Relaxed surfaces of SrSn2P2 (R-3m)

Miller indices refer to the conventional cell with roughly a = 4.1 Å, c = 27.3 Å. A slab's termination, or an adsorbate's site, needn't be the most stable one. Unless it was free, the lattice is the bulk crystal's, which may come from another functional.

A (0001) slab (2 P, 2 Sn and 1 Sr atoms), relaxed in RPBE:
5
Lattice="4.1226 0 0 -2.0613 3.5703 0 0 0 21.9002" pbc="T T F"
Sn 0 0 7.572
P 2.061 1.19 8.959
Sr 0 2.38 10.95
P 0 0 12.941
Sn 2.061 1.19 14.328

A (0001) slab with C added as an adsorbate (1 C, 6 P, 6 Sn and 3 Sr atoms), relaxed in RPBE with the first 9 atoms held:
16
Lattice="0 7.1406 0 -6.1839 3.5703 0 0 0 21.9002" pbc="T T F"
Sn 0 0 6.322
Sn -2.061 3.57 6.322
Sn -4.123 7.141 6.322
P -2.061 1.19 7.709
P -4.123 4.76 7.709
P 0 4.76 7.709
Sr -4.123 2.38 9.7
Sr 0 2.38 9.7
Sr -2.061 5.95 9.7
P -4.262 7.148 11.59
P -1.536 3.663 11.809
P -0.156 7.203 11.762
C -5.93 7.157 12.434
Sn -2.234 1.33 13.034
Sn -4.943 5.296 13.408
Sn -0.604 5.293 13.671

A (0001) slab with O added as an adsorbate (1 O, 6 P, 6 Sn and 3 Sr atoms), relaxed in RPBE with the first 9 atoms held:
16
Lattice="0 7.1406 0 -6.1839 3.5703 0 0 0 21.9002" pbc="T T F"
Sn 0 0 6.322
Sn -2.061 3.57 6.322
Sn -4.123 7.141 6.322
P -2.061 1.19 7.709
P -4.123 4.76 7.709
P 0 4.76 7.709
Sr -4.123 2.38 9.7
Sr 0 2.38 9.7
Sr -2.061 5.95 9.7
P -2.065 3.562 11.605
P -4.131 7.142 11.605
P -0.087 7.091 11.937
Sn -0.025 4.591 13.044
Sn -2.221 8.394 13.044
O -5.311 4.074 13.155
Sn -3.499 5.121 13.363

A (0001) slab with O added as an adsorbate (1 O, 6 P, 6 Sn and 3 Sr atoms), relaxed in RPBE with the first 9 atoms held:
16
Lattice="0 7.1406 0 -6.1839 3.5703 0 0 0 21.9002" pbc="T T F"
Sn 0 0 6.322
Sn -2.061 3.57 6.322
Sn -4.123 7.141 6.322
P -2.061 1.19 7.709
P -4.123 4.76 7.709
P 0 4.76 7.709
Sr -4.123 2.38 9.7
Sr 0 2.38 9.7
Sr -2.061 5.95 9.7
P -0.005 7.071 11.594
P -4.065 7.18 11.594
P -2.062 3.571 12.049
Sn -4.299 4.862 12.589
Sn -1.518 1.172 13.436
Sn -5.897 7.869 13.436
O -5.634 5.633 13.987

A (0001) slab (6 P, 6 Sn and 3 Sr atoms), relaxed in RPBE with the first 9 atoms held:
15
Lattice="0 7.1406 0 -6.1839 3.5703 0 0 0 21.9002" pbc="T T F"
Sn 0 0 6.322
Sn -2.061 3.57 6.322
Sn -4.123 7.141 6.322
P -2.061 1.19 7.709
P -4.123 4.76 7.709
P 0 4.76 7.709
Sr -4.123 2.38 9.7
Sr 0 2.38 9.7
Sr -2.061 5.95 9.7
P -2.063 3.569 11.691
P -4.125 7.14 11.691
P -0.001 7.14 11.691
Sn -4.126 4.758 13.077
Sn -0.003 4.76 13.078
Sn -2.063 8.328 13.078

A (0001) slab with CO added as an adsorbate (1 C, 1 O, 6 P, 6 Sn and 3 Sr atoms), relaxed in RPBE with the first 9 atoms held:
17
Lattice="0 7.1406 0 -6.1839 3.5703 0 0 0 21.9002" pbc="T T F"
Sn 0 0 6.322
Sn -2.061 3.57 6.322
Sn -4.123 7.141 6.322
P -2.061 1.19 7.709
P -4.123 4.76 7.709
P 0 4.76 7.709
Sr -4.123 2.38 9.7
Sr 0 2.38 9.7
Sr -2.061 5.95 9.7
P 0 0 11.691
P -2.061 3.57 11.693
P -4.123 7.14 11.691
Sn -4.123 4.761 13.078
Sn 0.001 4.761 13.08
Sn -2.061 8.33 13.078
C -2.744 3.176 17.53
O -3.601 2.681 18.097

A (0001) slab with N added as an adsorbate (1 N, 6 P, 6 Sn and 3 Sr atoms), relaxed in RPBE with the first 9 atoms held:
16
Lattice="0 7.1406 0 -6.1839 3.5703 0 0 0 21.9002" pbc="T T F"
Sn 0 0 6.322
Sn -2.061 3.57 6.322
Sn -4.123 7.141 6.322
P -2.061 1.19 7.709
P -4.123 4.76 7.709
P 0 4.76 7.709
Sr -4.123 2.38 9.7
Sr 0 2.38 9.7
Sr -2.061 5.95 9.7
N -3.117 7.721 11.29
P -6.013 3.588 11.744
P -1.961 3.709 11.744
P -4.462 6.944 11.876
Sn -1.894 1.287 12.975
Sn -4.035 4.613 13.197
Sn -0.083 4.91 13.197

A (0001) slab with H added as an adsorbate (1 H, 6 P, 6 Sn and 3 Sr atoms), relaxed in RPBE with the first 9 atoms held:
16
Lattice="0 7.1406 0 -6.1839 3.5703 0 0 0 21.9002" pbc="T T F"
Sn 0 0 6.322
Sn -2.061 3.57 6.322
Sn -4.123 7.141 6.322
P -2.061 1.19 7.709
P -4.123 4.76 7.709
P 0 4.76 7.709
Sr -4.123 2.38 9.7
Sr 0 2.38 9.7
Sr -2.061 5.95 9.7
P -2.072 3.577 11.669
P -4.111 7.147 11.669
P 0 7.128 11.669
Sn -1.84 1.318 13.065
Sn 0 4.505 13.065
Sn -4.344 4.888 13.065
H 0 2.38 13.867

A (0001) slab with H added as an adsorbate (1 H, 6 P, 6 Sn and 3 Sr atoms), relaxed in RPBE with the first 9 atoms held:
16
Lattice="0 7.1406 0 -6.1839 3.5703 0 0 0 21.9002" pbc="T T F"
Sn 0 0 6.322
Sn -2.061 3.57 6.322
Sn -4.123 7.141 6.322
P -2.061 1.19 7.709
P -4.123 4.76 7.709
P 0 4.76 7.709
Sr -4.123 2.38 9.7
Sr 0 2.38 9.7
Sr -2.061 5.95 9.7
P -1.919 3.488 11.753
P -0.144 7.058 11.759
P -4.123 7.307 11.759
Sn -4.123 4.761 12.456
Sn -2.063 1.193 13.206
Sn -0.003 4.761 13.206
H -4.118 4.758 14.205

A (0001) slab (2 P, 2 Sn and 1 Sr atoms), relaxed in RPBE:
5
Lattice="4.1807 0 0 -2.0904 3.6206 0 0 0 22.0224" pbc="T T F"
Sn 0 0 7.666
P 2.09 1.207 9.037
Sr 0 2.414 11.011
P 0 0 12.985
Sn 2.09 1.207 14.356

A (0001) slab with C added as an adsorbate (1 C, 6 P, 6 Sn and 3 Sr atoms), relaxed in RPBE with the first 9 atoms held:
16
Lattice="0 7.2412 0 -6.2711 3.6206 0 0 0 22.0224" pbc="T T F"
Sn 0 0 6.416
Sn -2.09 3.621 6.416
Sn -4.181 7.241 6.416
P -2.09 1.207 7.787
P -4.181 4.827 7.787
P 0 4.827 7.787
Sr -4.181 2.414 9.761
Sr 0 2.414 9.761
Sr -2.09 6.034 9.761
P -0.229 0.132 11.64
P -1.869 3.626 11.779
P -4.075 7.046 11.779
C -5.192 2.998 12.479
Sn -2.17 1.253 13.119
Sn -3.773 4.601 13.306
Sn -5.871 8.208 13.306

A (0001) slab (6 P, 6 Sn and 3 Sr atoms), relaxed in RPBE with the first 9 atoms held:
15
Lattice="0 7.2412 0 -6.2711 3.6206 0 0 0 22.0224" pbc="T T F"
Sn 0 0 6.416
Sn -2.09 3.621 6.416
Sn -4.181 7.241 6.416
P -2.09 1.207 7.787
P -4.181 4.827 7.787
P 0 4.827 7.787
Sr -4.181 2.414 9.761
Sr 0 2.414 9.761
Sr -2.09 6.034 9.761
P -0.004 0.003 11.742
P -2.088 3.621 11.738
P -4.18 7.239 11.738
Sn -2.092 1.208 13.113
Sn -4.179 4.825 13.109
Sn -6.268 8.448 13.109

A (0001) slab with O added as an adsorbate (1 O, 6 P, 6 Sn and 3 Sr atoms), relaxed in RPBE with the first 9 atoms held:
16
Lattice="0 7.2412 0 -6.2711 3.6206 0 0 0 22.0224" pbc="T T F"
Sn 0 0 6.416
Sn -2.09 3.621 6.416
Sn -4.181 7.241 6.416
P -2.09 1.207 7.787
P -4.181 4.827 7.787
P 0 4.827 7.787
Sr -4.181 2.414 9.761
Sr 0 2.414 9.761
Sr -2.09 6.034 9.761
P -2.09 3.61 11.653
P -4.19 7.246 11.653
P -0.083 7.193 11.955
Sn -0.032 4.675 13.071
Sn -2.239 8.497 13.071
O -5.39 4.129 13.171
Sn -3.569 5.181 13.388

A (0001) slab with O added as an adsorbate (1 O, 6 P, 6 Sn and 3 Sr atoms), relaxed in RPBE with the first 9 atoms held:
16
Lattice="0 7.2412 0 -6.2711 3.6206 0 0 0 22.0224" pbc="T T F"
Sn 0 0 6.416
Sn -2.09 3.621 6.416
Sn -4.181 7.241 6.416
P -2.09 1.207 7.787
P -4.181 4.827 7.787
P 0 4.827 7.787
Sr -4.181 2.414 9.761
Sr 0 2.414 9.761
Sr -2.09 6.034 9.761
P -4.129 7.261 11.633
P -6.262 10.807 11.633
P -2.105 3.629 12.071
Sn -4.364 4.933 12.614
Sn -1.51 1.21 13.461
Sn -5.984 7.943 13.461
O -5.736 5.725 13.991

A (0001) slab with CO added as an adsorbate (1 C, 1 O, 6 P, 6 Sn and 3 Sr atoms), relaxed in RPBE with the first 9 atoms held:
17
Lattice="0 7.2412 0 -6.2711 3.6206 0 0 0 22.0224" pbc="T T F"
Sn 0 0 6.416
Sn -2.09 3.621 6.416
Sn -4.181 7.241 6.416
P -2.09 1.207 7.787
P -4.181 4.827 7.787
P 0 4.827 7.787
Sr -4.181 2.414 9.761
Sr 0 2.414 9.761
Sr -2.09 6.034 9.761
P 0 0 11.739
P -2.09 3.62 11.735
P -4.181 7.242 11.735
Sn -2.091 1.207 13.108
Sn -4.179 4.828 13.111
Sn 0 4.827 13.108
C -0.101 7.183 17.559
O -0.768 6.798 18.399

A (01-12) slab (10 P, 10 Sn and 5 Sr atoms), relaxed in r2SCAN+rVV10:
25
Lattice="4.114 0 0 0 9.1125 0 0 0 32.0546" pbc="T T F"
Sn 0 1.967 8.018
P 2.057 0.383 8.633
Sr 0 7.299 9.165
P 2.057 5.169 9.818
Sn 0 3.685 10.538
Sn 2.057 0.962 11.216
P 0 8.511 11.996
Sr 2.057 6.322 12.607
P 0 4.106 13.216
Sn 2.057 2.556 14.029
Sn 0 0.027 14.598
P 2.057 7.574 15.423
Sr 0 5.398 16.027
P 2.057 3.222 16.632
Sn 0 1.656 17.456
Sn 2.057 8.24 18.026
P 0 6.69 18.838
Sr 2.057 4.474 19.448
P 0 2.285 20.058
Sn 2.057 0.721 20.839
Sn 0 7.111 21.517
P 2.057 5.627 22.237
Sr 0 3.497 22.89
P 2.057 1.3 23.422
Sn 0 8.829 24.037

A (0 2 -2 13) slab (16 P, 16 Sn and 8 Sr atoms), relaxed in r2SCAN+rVV10:
40
Lattice="4.114 0 0 2.057 23.4082 0 0 0 25.544" pbc="T T F"
Sn 2.057 10.153 7.663
P 4.114 11.863 7.766
Sr 2.057 13.964 8.064
P 4.114 16.202 8.595
Sn 2.057 17.885 8.767
Sn 4.114 20.714 9.016
P 2.057 22.385 9.131
Sr 2.057 1.109 9.478
P 4.114 3.296 10.047
Sn 2.057 4.99 9.96
Sn 4.114 7.744 10.292
P 2.057 9.461 10.369
Sr 4.114 11.633 10.73
P 2.057 13.899 11.225
Sn 4.114 15.628 11.162
P 4.114 19.918 11.676
Sn 2.057 18.24 11.761
Sr 2.057 22.147 12.127
P 2.057 0.968 12.615
Sn 4.114 2.654 12.591
P 4.114 7.121 12.929
Sn 2.057 5.435 12.953
Sr 2.057 9.35 13.417
Sn 2.057 13.258 13.783
P 4.114 11.579 13.868
P 2.057 17.598 14.319
Sn 4.114 15.869 14.382
Sr 4.114 19.865 14.814
P 2.057 22.036 15.175
Sn 2.057 0.345 15.252
P 2.057 4.793 15.497
Sn 4.114 3.099 15.584
Sr 4.114 6.98 16.066
P 2.057 9.112 16.413
Sn 4.114 10.783 16.528
Sn 2.057 13.612 16.777
P 4.114 15.295 16.949
Sr 2.057 17.533 17.48
P 4.114 19.634 17.778
Sn 2.057 21.344 17.881

A (0 1 -1 11) slab (12 P, 12 Sn and 6 Sr atoms), relaxed in r2SCAN+rVV10:
30
Lattice="4.114 0 0 2.057 15.7497 0 0 0 28.0757" pbc="T T F"
Sn 4.114 3.093 7.729
P 2.057 4.732 8.256
Sr 4.114 6.688 9.034
Sn 2.057 0.091 9.664
P 2.057 8.736 10.092
P 4.114 1.771 10.178
Sn 4.114 10.339 10.58
Sr 2.057 3.785 11.063
Sn 2.057 13.018 11.55
P 4.114 5.885 12.121
P 4.114 14.682 12.11
Sn 2.057 7.585 12.453
Sr 4.114 0.952 13.076
Sn 4.114 10.049 13.606
P 2.057 11.722 13.937
P 2.057 3.021 14.139
Sn 4.114 4.693 14.47
Sr 4.114 13.791 14.999
Sn 2.057 7.158 15.623
P 4.114 0.061 15.966
P 4.114 8.858 15.954
Sn 2.057 1.725 16.526
Sr 2.057 10.958 17.013
Sn 4.114 4.404 17.496
P 4.114 12.972 17.897
P 2.057 6.007 17.984
Sn 2.057 14.651 18.412
Sr 4.114 8.055 19.042
P 2.057 10.01 19.819
Sn 4.114 11.649 20.346

A (01-15) slab (10 P, 10 Sn and 5 Sr atoms), relaxed in r2SCAN+rVV10:
25
Lattice="4.114 0 0 2.057 10.614 0 0 0 27.522" pbc="T T F"
P 4.114 0.471 7.845
Sr 2.057 2.624 7.875
Sn 2.057 6.554 7.948
Sn 4.114 9.405 7.942
P 4.114 4.874 8.091
Sn 4.114 4.59 10.703
P 4.114 8.961 10.71
Sr 4.114 0.603 10.813
Sn 2.057 7.275 10.932
P 2.057 2.873 10.982
Sn 2.057 2.676 13.632
P 2.057 6.982 13.586
Sr 4.114 9.269 13.761
P 4.114 0.941 13.936
Sn 4.114 5.248 13.89
P 4.114 5.05 16.54
Sn 4.114 0.648 16.59
Sr 2.057 7.32 16.709
Sn 2.057 3.333 16.819
P 4.114 9.576 16.812
P 2.057 3.049 19.431
Sn 4.114 1.37 19.574
Sr 4.114 5.3 19.647
Sn 4.114 9.133 19.58
P 2.057 7.453 19.677

A (01-18) slab (12 P, 12 Sn and 6 Sr atoms), relaxed in r2SCAN+rVV10:
30
Lattice="4.114 0 0 0 12.9484 0 0 0 29.0337" pbc="T T F"
Sn 0 3.798 7.726
P 2.057 5.492 7.975
Sr 0 7.57 8.448
P 2.057 9.75 9.184
Sn 0 11.418 9.361
Sn 2.057 1.191 10.079
P 0 2.895 10.376
Sr 2.057 5.024 10.904
P 0 7.212 11.58
Sn 2.057 8.933 11.681
Sn 0 11.507 12.465
P 2.057 0.278 12.64
Sr 0 2.469 13.335
P 2.057 4.662 14.05
Sn 0 6.425 14.118
Sn 2.057 8.893 14.916
P 0 10.656 14.984
Sr 2.057 12.848 15.698
P 0 2.092 16.394
Sn 2.057 3.811 16.568
Sn 0 6.385 17.352
P 2.057 8.106 17.454
Sr 0 10.294 18.129
P 2.057 12.423 18.658
Sn 0 1.179 18.955
Sn 2.057 3.9 19.673
P 0 5.567 19.849
Sr 2.057 7.747 20.586
P 0 9.826 21.058
Sn 2.057 11.52 21.308

A (12-38) slab (18 P, 18 Sn and 9 Sr atoms), relaxed in r2SCAN+rVV10:
45
Lattice="9.9981 0 0 -3.3856 10.3446 0 0 0 26.1622" pbc="T T F"
Sn 4.793 1.915 7.75
P 5.495 4.351 7.829
Sr 6.586 7.108 8.106
P -2.251 9.882 8.479
Sn 1.832 1.95 8.929
Sn 3.311 5.266 8.864
P 3.882 7.853 9.064
Sr 8.335 0.303 9.274
P -0.422 3.065 9.79
Sn 0.151 5.597 10.014
Sn 1.597 8.674 10.075
P 5.473 1.029 10.254
Sr 6.653 3.8 10.522
P 7.823 6.594 10.911
Sn -1.62 9.249 10.897
Sn 3.317 1.904 11.511
P 3.78 4.522 11.509
Sr 4.917 7.337 11.826
P 6.097 10.167 12.164
Sn 0.053 2.449 12.355
Sn 1.583 5.42 12.668
P 2.068 8.054 12.716
Sr 6.613 0.528 13.081
P 7.771 3.347 13.446
Sn -1.742 5.981 13.494
Sn -0.212 8.951 13.807
P 3.743 1.234 13.998
Sr 4.922 4.064 14.337
P 6.06 6.879 14.654
Sn 6.522 9.497 14.651
Sn 1.461 2.152 15.266
P 2.016 4.806 15.252
Sr 3.187 7.601 15.641
P 7.753 0.027 15.908
Sn 8.243 2.726 16.087
Sn -0.309 5.803 16.149
P 0.263 8.336 16.373
Sr 4.89 0.753 16.888
P 5.958 3.547 17.099
Sn -1.99 9.451 17.234
Sn 6.529 6.135 17.299
P 2.093 1.519 17.684
Sr 3.253 4.293 18.057
P 4.344 7.049 18.333
Sn 5.047 9.485 18.412
